Relaxed structures: P-3m1 SrZn2As2(10-11) on P63mc ZnO(10-10)

2 cells of SrZn2As2(10-11) on 4 of ZnO(10-10), with [1-210] along [2-42-3]; the film is strained by +1.3% and −2.6% in the plane and +0.5% along its normal. The learned potential PET-MAD placed the film on the substrate, for up to three pairs of terminations. DFT then relaxed up to 6 Å on each side of the interface, with the rest of the substrate held and the rest of the film rigid, and the same atoms of each slab alone.

The interface (28 As, 64 O, 14 Sr and 92 Zn atoms), relaxed in r2SCAN+rVV10:
198
Lattice="6.4641 5.2019 0 -6.4641 5.2019 0 0 0 56" pbc="T T F"
O -1.619 3.217 6.51
O 1.613 3.217 6.51
O -1.619 8.418 6.51
O 1.613 8.418 6.51
Zn -4.855 5.027 6.834
Zn -1.623 5.027 6.834
Zn 1.609 5.027 6.834
Zn 4.841 5.027 6.834
Zn -3.235 2.608 7.312
Zn -0.003 2.608 7.312
Zn 3.229 2.608 7.312
Zn -0.003 7.809 7.312
O -0.007 0.644 7.439
O -3.239 5.846 7.439
O -0.007 5.845 7.439
O 3.225 5.846 7.439
O -3.233 3.234 9.268
O -0.001 3.234 9.268
O 3.231 3.235 9.268
Zn -3.234 5.194 9.341
Zn -0.002 5.194 9.341
Zn 3.231 5.194 9.341
O -0.001 8.436 9.268
Zn -0.002 10.396 9.341
Zn -1.617 2.624 10.186
Zn 1.615 2.624 10.186
O -4.849 5.846 10.217
O -1.617 5.846 10.217
O 1.615 5.846 10.217
O 4.847 5.846 10.217
Zn -1.617 7.826 10.186
Zn 1.615 7.826 10.186
O -1.616 3.228 12.071
O 1.616 3.228 12.071
Zn -4.848 5.204 12.071
Zn -1.616 5.204 12.071
Zn 1.616 5.204 12.071
Zn 4.848 5.204 12.071
O -1.616 8.43 12.071
O 1.616 8.43 12.071
O 0 0.627 13.004
Zn -3.232 2.603 13.004
Zn 0 2.603 13.004
Zn 3.232 2.603 13.004
O -3.232 5.829 13.004
O 0 5.829 13.004
O 3.232 5.829 13.004
Zn 0 7.805 13.004
Zn 0 0.002 14.87
O -3.232 3.228 14.87
O 0 3.228 14.87
O 3.232 3.228 14.87
Zn -3.232 5.204 14.87
Zn 0 5.204 14.87
Zn 3.232 5.204 14.87
O 0 8.43 14.87
Zn -1.616 2.603 15.803
Zn 1.616 2.603 15.803
O -4.848 5.829 15.803
O -1.616 5.829 15.803
O 1.616 5.829 15.803
O 4.848 5.829 15.803
Zn -1.616 7.805 15.803
Zn 1.616 7.805 15.803
O -1.616 3.228 17.669
O 1.616 3.228 17.669
Zn -4.848 5.204 17.669
Zn -1.616 5.204 17.669
Zn 1.616 5.204 17.669
Zn 4.848 5.204 17.669
O -1.616 8.43 17.669
O 1.616 8.43 17.669
O 0 0.627 18.602
Zn -3.232 2.603 18.602
Zn 0 2.603 18.602
Zn 3.232 2.603 18.602
O -3.232 5.829 18.602
O 0 5.829 18.602
O 3.232 5.829 18.602
Zn 0 7.805 18.602
Zn 0 0.002 20.468
O -3.232 3.228 20.468
O 0 3.228 20.468
O 3.232 3.228 20.468
Zn -3.232 5.204 20.468
Zn 0 5.204 20.468
Zn 3.232 5.204 20.468
O 0 8.43 20.468
Zn -1.616 2.603 21.401
Zn 1.616 2.603 21.401
O -4.848 5.829 21.401
O -1.616 5.829 21.401
O 1.616 5.829 21.401
O 4.848 5.829 21.401
Zn -1.616 7.805 21.401
Zn 1.616 7.805 21.401
O -1.657 3.238 23.242
Zn -4.844 5.182 23.246
O 1.639 3.224 23.282
Zn -1.636 5.213 23.27
Zn 1.631 5.211 23.272
Zn 4.834 5.199 23.271
O -1.574 8.431 23.261
O 1.638 8.412 23.288
Zn -0.044 2.593 24.088
O -0.005 5.84 24.148
O 0.007 0.626 24.165
O -3.258 5.85 24.18
Zn 3.246 7.736 24.216
Zn -3.169 7.82 24.171
Zn 0.023 7.805 24.23
O 3.237 5.768 24.252
Zn 0.002 0.037 26.035
O -0.053 3.237 25.962
Zn -3.338 5.126 26.017
Zn 0.012 5.208 26.015
O -3.126 3.159 26.068
O 3.364 3.227 26.105
O -0.036 8.449 26.112
Zn 3.233 5.251 26.214
Zn 1.623 2.568 26.425
O -1.679 5.586 26.863
O 1.552 6.002 26.892
O 4.898 5.769 27.031
O -4.854 5.963 26.978
Zn -1.561 7.538 27.027
Zn 1.667 8.004 26.993
Zn -1.528 2.517 27.122
Zn -1.97 4.688 28.748
Zn 1.212 6.317 28.851
Sr 5.585 4.753 29.156
As -4.277 3.777 29.272
Sr -4.168 6.897 29.398
As -1.071 6.858 29.474
As -0.756 2.601 29.59
As 2.658 4.756 29.876
Zn 3.399 7.157 30.519
Zn 0.303 4.561 30.644
Zn -4.65 4.263 31.808
Zn -1.444 7.066 31.912
As -3.785 6.549 32.537
As -0.521 9.25 32.578
Sr -0.337 1.922 32.756
Sr 2.934 4.493 32.851
As -0.14 5.082 33.008
As 3.124 7.629 33.015
Zn -2.478 4.707 33.768
Zn 0.754 7.307 33.768
Zn -4.035 6.901 35.066
Zn -0.803 9.502 35.066
As 0.078 1.366 35.83
As 3.31 3.967 35.83
Sr 0.297 4.505 36.05
Sr 3.529 7.106 36.05
As -2.716 5.048 36.272
As 0.516 7.649 36.272
Zn -5.07 4.716 37.037
Zn -1.838 7.317 37.037
Zn -0.163 1.708 38.335
Zn 3.069 4.309 38.335
As 0.718 3.976 39.099
As 3.95 6.577 39.099
Sr -2.295 4.514 39.319
Sr 0.937 7.115 39.319
As -5.309 5.057 39.541
As -2.077 7.658 39.541
Zn 2.034 2.124 40.306
Zn 5.265 4.725 40.306
Zn 0.477 4.318 41.604
Zn 3.709 6.919 41.604
As -1.874 3.985 42.368
As 1.358 6.586 42.368
Sr -4.888 4.523 42.588
Sr -1.656 7.125 42.588
As 1.795 2.465 42.81
As 5.027 5.066 42.81
Zn -0.559 2.133 43.575
Zn 2.673 4.734 43.575
Zn -2.116 4.327 44.873
Zn 1.116 6.928 44.873
As -4.482 3.987 45.592
As -1.25 6.588 45.592
Sr 2.185 1.921 45.837
Sr 5.418 4.522 45.837
As -0.832 2.448 46.092
As 2.4 5.049 46.092
Zn 0.034 4.718 46.84
Zn 3.267 7.319 46.84
Zn -4.857 4.441 48.01
Zn -1.625 7.042 48.01
As -3.913 6.634 48.943
As -0.681 9.235 48.943
Sr -0.438 1.939 49.161
Sr 2.794 4.54 49.161
As -0.198 5.044 49.361
As 3.034 7.645 49.361
Zn -2.576 4.724 49.508
Zn 0.656 7.325 49.508

The strained slab of P-3m1 SrZn2As2(10-11) alone (28 As, 14 Sr and 28 Zn atoms), relaxed in r2SCAN+rVV10:
70
Lattice="6.4641 5.2019 0 -6.4641 5.2019 0 0 0 33.6" pbc="T T F"
Zn -2.021 4.321 6.647
Zn 1.211 6.922 6.647
As -4.395 3.992 6.751
As -1.164 6.593 6.751
Sr 2.318 1.88 6.98
Sr 5.551 4.48 6.98
As -0.676 2.4 7.165
As 2.556 5.001 7.165
Zn 0.284 4.564 8.094
Zn 3.516 7.166 8.094
Zn -4.632 4.332 9.265
Zn -1.4 6.933 9.265
As -3.752 6.579 10.041
As -0.52 9.18 10.041
Sr -0.307 1.903 10.282
Sr 2.925 4.505 10.282
As -0.11 5.052 10.511
As 3.122 7.653 10.511
Zn -2.468 4.697 11.251
Zn 0.764 7.298 11.251
Zn -4.024 6.891 12.549
Zn -0.792 9.492 12.549
As 0.089 1.357 13.314
As 3.321 3.957 13.314
Sr 0.308 4.496 13.534
Sr 3.54 7.097 13.534
As -2.706 5.038 13.756
As 0.526 7.639 13.756
Zn -5.06 4.706 14.52
Zn -1.828 7.307 14.52
Zn -0.153 1.699 15.818
Zn 3.079 4.3 15.818
As 0.728 3.966 16.583
As 3.96 6.567 16.583
Sr -2.285 4.505 16.803
Sr 0.947 7.106 16.803
As -5.298 5.047 17.025
As -2.066 7.648 17.025
Zn 2.044 2.114 17.79
Zn 5.276 4.715 17.79
Zn 0.487 4.309 19.087
Zn 3.719 6.91 19.087
As -1.864 3.976 19.852
As 1.368 6.577 19.852
Sr -4.877 4.514 20.072
Sr -1.645 7.115 20.072
As 1.805 2.456 20.294
As 5.037 5.057 20.294
Zn -0.549 2.123 21.058
Zn 2.683 4.724 21.058
Zn -2.105 4.318 22.356
Zn 1.127 6.919 22.356
As -4.472 3.978 23.076
As -1.24 6.579 23.076
Sr 2.196 1.911 23.321
Sr 5.428 4.512 23.321
As -0.821 2.438 23.576
As 2.41 5.039 23.576
Zn 0.045 4.708 24.323
Zn 3.277 7.309 24.323
Zn -4.847 4.431 25.493
Zn -1.615 7.032 25.493
As -3.903 6.625 26.427
As -0.671 9.226 26.427
Sr -0.428 1.929 26.645
Sr 2.804 4.53 26.645
As -0.188 5.035 26.845
As 3.044 7.635 26.845
Zn -2.566 4.714 26.992
Zn 0.666 7.315 26.992
